Relaxed structures: F-43m SiC(110) on Fm-3m SnTe(110)

2 cells of SiC(110) on 1 of SnTe(110), with [001] along [1-10]; the film is strained by +3.0% and +3.0% in the plane and −0.7% along its normal. The learned potential PET-MAD placed the film on the substrate, for up to three pairs of terminations. DFT then relaxed up to 6 Å on each side of the interface, with the rest of the substrate held and the rest of the film rigid, and the same atoms of each slab alone.

The interface (24 C, 24 Si, 10 Sn and 10 Te atoms), relaxed in r2SCAN+rVV10:
68
Lattice="4.4811 0 0 0 6.3372 0 0 0 51.84" pbc="T T F"
Te 2.237 6.263 6.517
Sn 2.24 3.332 6.613
Te 4.478 3.12 8.625
Sn 0.003 6.334 8.55
Te 2.24 0 11.002
Sn 2.24 3.169 11.002
Sn 0 0 13.243
Te 0 3.169 13.243
Te 2.24 0 15.483
Sn 2.24 3.169 15.483
Sn 0 0 17.724
Te 0 3.169 17.724
Te 2.24 0 19.965
Sn 2.24 3.169 19.965
Te 4.468 3.171 22.11
Sn 0.176 0.01 22.241
Sn 2.46 3.183 24.374
Te 2.306 0.004 24.568
Te 0.09 3.182 26.375
Sn 1.093 0.021 27.169
C 2.362 1.515 28.632
Si 3.289 3.187 28.568
C 2.362 4.859 28.632
Si 3.45 0.018 28.78
Si 1.216 1.602 30.13
C 0.082 3.188 30.069
Si 1.216 4.773 30.13
C 0.146 0.019 30.218
Si 3.446 0.02 31.697
C 2.344 1.615 31.674
Si 3.457 3.188 31.651
C 2.344 4.761 31.674
C 0.106 0.02 33.213
Si 1.215 1.61 33.199
C 0.104 3.189 33.191
Si 1.214 4.768 33.199
Si 3.454 0.019 34.731
C 2.345 1.603 34.73
Si 3.454 3.188 34.731
C 2.345 4.772 34.73
C 0.105 0.019 36.257
Si 1.213 1.603 36.258
C 0.105 3.188 36.257
Si 1.213 4.772 36.258
Si 3.454 0.019 37.784
C 2.345 1.603 37.784
Si 3.454 3.188 37.784
C 2.345 4.772 37.784
C 0.105 0.019 39.31
Si 1.213 1.603 39.311
C 0.105 3.188 39.31
Si 1.213 4.772 39.311
Si 3.457 0.019 40.836
C 2.351 1.603 40.836
Si 3.457 3.188 40.836
C 2.351 4.772 40.836
Si 1.21 1.603 42.34
Si 1.21 4.771 42.34
C 0.1 0.019 42.362
C 0.1 3.188 42.362
Si 3.455 0.016 43.936
C 2.383 1.6 43.915
Si 3.455 3.184 43.936
C 2.383 4.769 43.915
Si 0.989 1.602 45.138
Si 0.989 4.77 45.138
C 0.186 0.015 45.341
C 0.186 3.184 45.341

The strained slab of F-43m SiC(110) alone (24 C and 24 Si atoms), relaxed in r2SCAN+rVV10:
48
Lattice="4.4811 0 0 0 6.3372 0 0 0 30.24" pbc="T T F"
C 2.418 1.603 6.784
C 2.418 4.772 6.784
Si 3.242 0.019 6.975
Si 3.242 3.187 6.975
C 0.139 0.019 8.22
Si 1.213 1.603 8.192
C 0.138 3.187 8.219
Si 1.212 4.772 8.191
Si 3.438 0.019 9.785
C 2.329 1.603 9.777
Si 3.439 3.188 9.785
C 2.329 4.772 9.776
C 0.102 0.02 11.3
Si 1.211 1.604 11.299
C 0.102 3.189 11.301
Si 1.212 4.773 11.298
Si 3.447 0.021 12.831
C 2.339 1.605 12.831
Si 3.447 3.189 12.831
C 2.339 4.774 12.831
C 0.099 0.021 14.357
Si 1.207 1.605 14.358
C 0.099 3.189 14.357
Si 1.207 4.774 14.358
Si 3.447 0.021 15.884
C 2.339 1.605 15.884
Si 3.447 3.189 15.884
C 2.339 4.774 15.884
C 0.099 0.021 17.411
Si 1.207 1.605 17.411
C 0.099 3.189 17.411
Si 1.207 4.774 17.411
Si 3.451 0.021 18.936
C 2.345 1.605 18.936
Si 3.451 3.189 18.936
C 2.345 4.774 18.936
Si 1.204 1.605 20.44
Si 1.204 4.773 20.44
C 0.094 0.021 20.462
C 0.094 3.189 20.462
Si 3.449 0.018 22.036
C 2.377 1.602 22.015
Si 3.449 3.186 22.036
C 2.377 4.771 22.015
Si 0.982 1.603 23.238
Si 0.982 4.772 23.238
C 0.18 0.017 23.441
C 0.18 3.186 23.441
